Relaxed structures: C2/m Al2O3(100) on P63/mmc CuScO2(11-20)

4 cells of Al2O3(100) on 1 of CuScO2(11-20), with [001] along [1-100]; the film is strained by −0.8% and −2.0% in the plane and +1.5% along its normal. The learned potential PET-MAD placed the film on the substrate, for up to three pairs of terminations. DFT then relaxed up to 6 Å on each side of the interface, with the rest of the substrate held and the rest of the film rigid, and the same atoms of each slab alone.

The interface (64 Al, 24 Cu, 144 O and 24 Sc atoms), relaxed in r2SCAN+rVV10:
256
Lattice="5.5636 0 0 0 11.3781 0 0 0 56" pbc="T T F"
O 1.075 1.029 7.551
O 1.072 4.646 7.56
O 4.488 6.72 7.554
O 4.487 10.335 7.56
Cu 1.067 2.837 7.69
Sc 2.779 5.684 7.67
Cu 4.499 8.527 7.693
Sc 2.78 11.372 7.67
Sc 5.561 5.685 8.984
Sc 5.562 11.375 8.982
O 3.709 1.027 9.099
O 3.707 4.657 9.104
O 1.852 6.717 9.1
O 1.853 10.347 9.104
Cu 3.661 2.841 9.152
Cu 1.897 8.531 9.153
Sc 2.781 0.001 10.74
O 0.929 1.013 10.688
Cu 0.94 2.843 10.669
O 0.928 4.675 10.691
Sc 2.781 5.688 10.74
O 4.634 6.702 10.689
Cu 4.628 8.533 10.669
O 4.635 10.365 10.69
Sc 0 0 12.284
O 3.709 1.02 12.284
Cu 3.709 2.845 12.284
O 3.709 4.669 12.284
Sc 0 5.689 12.284
O 1.855 6.709 12.284
Cu 1.855 8.534 12.284
O 1.855 10.358 12.284
Sc 2.782 0 13.89
O 0.927 1.02 13.89
Cu 0.927 2.845 13.89
O 0.927 4.669 13.89
Sc 2.782 5.689 13.89
O 4.636 6.709 13.89
Cu 4.636 8.534 13.89
O 4.636 10.358 13.89
Sc 0 0 15.496
O 3.709 1.02 15.496
Cu 3.709 2.845 15.496
O 3.709 4.669 15.496
Sc 0 5.689 15.496
O 1.855 6.709 15.496
Cu 1.855 8.534 15.496
O 1.855 10.358 15.496
Sc 2.782 0 17.102
O 0.927 1.02 17.102
Cu 0.927 2.845 17.102
O 0.927 4.669 17.102
Sc 2.782 5.689 17.102
O 4.636 6.709 17.102
Cu 4.636 8.534 17.102
O 4.636 10.358 17.102
Sc 0 0 18.708
O 3.709 1.02 18.708
Cu 3.709 2.845 18.708
O 3.709 4.669 18.708
Sc 0 5.689 18.708
O 1.855 6.709 18.708
Cu 1.855 8.534 18.708
O 1.855 10.358 18.708
Sc 2.784 0.001 20.322
O 0.927 1.024 20.304
Cu 0.925 2.843 20.311
O 0.928 4.662 20.301
Sc 2.784 5.686 20.322
O 4.641 6.711 20.308
Cu 4.651 8.532 20.303
O 4.64 10.353 20.306
Sc 5.558 0.018 21.873
O 3.705 1.002 21.906
O 3.705 4.679 21.903
Sc 5.558 5.664 21.873
O 1.839 6.708 21.901
Cu 1.823 8.53 21.934
O 1.839 10.351 21.898
Cu 3.709 2.841 21.964
Cu 4.712 8.527 23.427
O 0.959 1.01 23.516
Cu 0.938 2.838 23.451
O 0.959 4.666 23.512
O 4.662 6.728 23.5
O 4.662 10.326 23.497
Sc 2.79 5.735 23.588
Sc 2.79 11.318 23.589
Cu 1.681 8.524 24.522
Cu 3.834 2.836 24.703
O 3.847 1.049 24.87
O 3.848 4.623 24.867
Sc 5.535 0.041 24.974
Sc 5.536 5.631 24.973
O 1.765 6.77 25.163
O 1.765 10.278 25.162
O 0.437 0.099 27.081
O 0.589 2.833 27.146
O 0.436 5.567 27.08
Al 1.842 7.102 27.09
O 0.549 8.522 27.063
O 3.088 8.523 27.098
Al 1.842 9.943 27.09
O 2.981 0.035 27.288
O 3.03 2.833 27.254
O 2.981 5.631 27.287
Al 1.817 1.438 27.471
Al 1.817 4.229 27.47
Al 4.61 8.522 28.002
Al 4.524 0.006 28.12
Al 4.611 2.833 28.052
Al 4.524 5.66 28.119
O 4.603 1.435 29.105
O 4.604 4.231 29.105
O 1.723 7.088 29.087
O 4.605 7.115 29.058
O 4.604 9.929 29.058
O 1.723 9.957 29.087
O 1.72 1.424 29.26
O 1.72 4.243 29.26
Al 1.764 8.522 30.073
Al 1.77 5.726 30.173
Al 1.77 11.318 30.173
Al 1.776 2.833 30.277
Al 4.485 7.116 30.943
Al 4.486 9.928 30.943
Al 4.486 1.405 30.975
Al 4.486 4.261 30.975
O 3.31 5.691 30.991
O 3.283 8.522 30.967
O 3.31 11.353 30.991
O 3.317 2.833 31.057
O 0.265 5.689 31.136
O 0.274 8.521 31.111
O 0.265 11.353 31.136
O 0.254 2.832 31.171
O 4.654 1.412 32.911
O 4.654 4.257 32.911
O 4.654 7.101 32.911
O 4.654 9.946 32.911
O 1.62 1.404 33.046
O 1.62 4.249 33.046
O 1.62 7.093 33.046
O 1.62 9.938 33.046
Al 0.438 2.828 33.087
Al 0.438 5.672 33.087
Al 0.438 8.517 33.087
Al 0.438 11.361 33.087
Al 3.154 1.4 33.881
Al 3.154 4.245 33.881
Al 3.154 7.089 33.881
Al 3.154 9.934 33.881
O 3.201 2.823 34.889
O 3.201 5.668 34.889
O 3.201 8.512 34.889
O 3.201 11.357 34.889
O 0.31 2.835 34.954
O 0.31 5.68 34.954
O 0.31 8.524 34.954
O 0.31 11.369 34.954
Al 0.355 1.414 35.962
Al 0.355 4.258 35.962
Al 0.355 7.103 35.962
Al 0.355 9.947 35.962
O 1.891 1.408 36.793
Al 3.072 2.83 36.756
O 1.891 4.253 36.793
Al 3.072 5.674 36.756
O 1.891 7.097 36.793
Al 3.072 8.519 36.756
O 1.891 9.942 36.793
Al 3.072 11.363 36.756
O 4.42 1.404 36.932
O 4.42 4.248 36.932
O 4.42 7.093 36.932
O 4.42 9.938 36.932
O 3.241 2.834 38.698
O 3.241 5.679 38.698
O 3.241 8.524 38.698
O 3.241 11.368 38.698
O 0.207 2.827 38.834
O 0.207 5.671 38.834
O 0.207 8.516 38.834
O 0.207 11.36 38.834
Al 4.588 1.405 38.874
Al 4.588 4.25 38.874
Al 4.588 7.094 38.874
Al 4.588 9.939 38.874
Al 1.74 2.823 39.668
Al 1.74 5.667 39.668
Al 1.74 8.512 39.668
Al 1.74 11.356 39.668
O 1.788 1.401 40.676
O 4.46 1.413 40.741
O 1.788 4.245 40.676
O 4.46 4.258 40.741
O 1.788 7.09 40.676
O 4.46 7.102 40.741
O 1.788 9.934 40.676
O 4.46 9.947 40.741
Al 4.505 2.836 41.749
Al 4.505 5.68 41.749
Al 4.505 8.525 41.749
Al 4.505 11.369 41.749
Al 1.659 1.408 42.543
Al 1.659 4.252 42.543
Al 1.659 7.097 42.543
Al 1.659 9.941 42.543
O 0.477 2.83 42.58
O 0.477 5.675 42.58
O 0.477 8.52 42.58
O 0.477 11.364 42.58
O 3.006 2.826 42.719
O 3.006 5.671 42.719
O 3.006 8.515 42.719
O 3.006 11.36 42.719
O 1.83 1.406 44.479
O 1.83 4.25 44.479
O 1.83 7.095 44.479
O 1.83 9.939 44.479
O 4.341 1.404 44.589
O 4.341 4.249 44.589
O 4.341 7.093 44.589
O 4.341 9.938 44.589
Al 3.168 2.827 44.682
Al 3.168 5.671 44.682
Al 3.168 8.516 44.682
Al 3.168 11.36 44.682
Al 0.313 1.404 45.399
Al 0.313 4.249 45.399
Al 0.313 7.093 45.399
Al 0.313 9.938 45.399
O 0.35 2.827 46.393
O 0.35 5.671 46.393
O 0.35 8.516 46.393
O 0.35 11.36 46.393
O 3.077 2.825 46.571
O 3.077 5.67 46.571
O 3.077 8.514 46.571
O 3.077 11.359 46.571
Al 3.093 1.403 47.612
Al 3.093 4.248 47.612
Al 3.093 7.093 47.612
Al 3.093 9.937 47.612
Al 0.322 2.827 48.214
Al 0.322 5.672 48.214
Al 0.322 8.516 48.214
Al 0.322 11.361 48.214
O 1.537 1.405 48.477
O 4.662 1.404 48.453
O 1.537 4.249 48.477
O 4.662 4.248 48.453
O 1.537 7.093 48.477
O 4.662 7.093 48.453
O 1.537 9.938 48.477
O 4.662 9.937 48.453

The strained slab of C2/m Al2O3(100) alone (64 Al and 96 O atoms), relaxed in r2SCAN+rVV10:
160
Lattice="5.5636 0 0 0 11.3781 0 0 0 34.56" pbc="T T F"
O 0.557 2.83 6.613
O 3 2.83 6.638
O 0.557 5.674 6.613
O 3 5.674 6.638
O 0.557 8.519 6.613
O 3 8.519 6.638
O 0.557 11.363 6.613
O 3 11.363 6.638
Al 1.775 1.407 6.871
Al 1.775 4.252 6.871
Al 1.775 7.096 6.871
Al 1.775 9.941 6.871
Al 4.566 2.829 7.478
Al 4.566 5.674 7.478
Al 4.566 8.519 7.478
Al 4.566 11.363 7.478
O 4.585 1.407 8.516
O 4.585 4.252 8.516
O 4.585 7.096 8.516
O 4.585 9.941 8.516
O 1.749 1.407 8.692
O 1.749 4.252 8.692
O 1.749 7.096 8.692
O 1.749 9.941 8.692
Al 1.785 2.83 9.686
Al 1.785 5.674 9.686
Al 1.785 8.519 9.686
Al 1.785 11.363 9.686
Al 4.495 1.407 10.409
Al 4.495 4.252 10.409
Al 4.495 7.096 10.409
Al 4.495 9.941 10.409
O 3.322 2.83 10.487
O 3.322 5.674 10.487
O 3.322 8.519 10.487
O 3.322 11.363 10.487
O 0.268 2.829 10.606
O 0.268 5.673 10.606
O 0.268 8.518 10.606
O 0.268 11.362 10.606
O 4.656 1.41 12.376
O 4.656 4.255 12.376
O 4.656 7.099 12.376
O 4.656 9.944 12.376
O 1.622 1.402 12.512
O 1.622 4.247 12.512
O 1.622 7.091 12.512
O 1.622 9.936 12.512
Al 0.44 2.825 12.552
Al 0.44 5.67 12.552
Al 0.44 8.514 12.552
Al 0.44 11.359 12.552
Al 3.155 1.398 13.346
Al 3.155 4.243 13.346
Al 3.155 7.087 13.346
Al 3.155 9.932 13.346
O 0.311 2.833 14.419
O 3.203 2.821 14.354
O 0.311 5.678 14.419
O 3.203 5.665 14.354
O 0.311 8.522 14.419
O 3.203 8.51 14.354
O 0.311 11.367 14.419
O 3.203 11.354 14.354
Al 0.357 1.411 15.428
Al 0.357 4.256 15.428
Al 0.357 7.1 15.428
Al 0.357 9.945 15.428
Al 3.074 2.828 16.222
Al 3.074 5.672 16.222
Al 3.074 8.517 16.222
Al 3.074 11.361 16.222
O 1.892 1.406 16.259
O 1.892 4.25 16.259
O 1.892 7.095 16.259
O 1.892 9.94 16.259
O 4.421 1.402 16.398
O 4.421 4.246 16.398
O 4.421 7.091 16.398
O 4.421 9.935 16.398
O 3.242 2.832 18.164
O 3.242 5.677 18.164
O 3.242 8.521 18.164
O 3.242 11.366 18.164
Al 4.59 1.403 18.34
O 0.209 2.824 18.299
Al 4.59 4.247 18.34
O 0.209 5.669 18.299
Al 4.59 7.092 18.34
O 0.209 8.513 18.299
Al 4.59 9.937 18.34
O 0.209 11.358 18.299
Al 1.742 2.82 19.133
Al 1.742 5.665 19.133
Al 1.742 8.509 19.133
Al 1.742 11.354 19.133
O 1.79 1.398 20.142
O 1.79 4.243 20.142
O 1.79 7.087 20.142
O 1.79 9.932 20.142
O 4.461 1.411 20.206
O 4.461 4.255 20.206
O 4.461 7.1 20.206
O 4.461 9.944 20.206
Al 4.507 2.834 21.215
Al 4.507 5.678 21.215
Al 4.507 8.523 21.215
Al 4.507 11.367 21.215
Al 1.66 1.405 22.009
O 0.479 2.828 22.046
Al 1.66 4.25 22.009
O 0.479 5.673 22.046
Al 1.66 7.094 22.009
O 0.479 8.517 22.046
Al 1.66 9.939 22.009
O 0.479 11.362 22.046
O 3.008 2.824 22.185
O 3.008 5.668 22.185
O 3.008 8.513 22.185
O 3.008 11.357 22.185
O 1.832 1.403 23.944
O 1.832 4.248 23.944
O 1.832 7.092 23.944
O 1.832 9.937 23.944
O 4.343 1.402 24.055
Al 3.17 2.825 24.147
O 4.343 4.247 24.055
Al 3.17 5.669 24.147
O 4.343 7.091 24.055
Al 3.17 8.514 24.147
O 4.343 9.935 24.055
Al 3.17 11.358 24.147
Al 0.315 1.402 24.865
Al 0.315 4.247 24.865
Al 0.315 7.091 24.865
Al 0.315 9.936 24.865
O 0.352 2.824 25.859
O 0.352 5.669 25.859
O 0.352 8.513 25.859
O 0.352 11.358 25.859
O 3.079 2.823 26.037
O 3.079 5.668 26.037
O 3.079 8.512 26.037
O 3.079 11.357 26.037
Al 3.095 1.401 27.078
Al 3.095 4.246 27.078
Al 3.095 7.09 27.078
Al 3.095 9.935 27.078
Al 0.324 2.825 27.68
Al 0.324 5.669 27.68
Al 0.324 8.514 27.68
Al 0.324 11.358 27.68
O 1.538 1.402 27.943
O 4.664 1.401 27.918
O 1.538 4.247 27.943
O 4.664 4.246 27.918
O 1.538 7.091 27.943
O 4.664 7.09 27.918
O 1.538 9.936 27.943
O 4.664 9.935 27.918
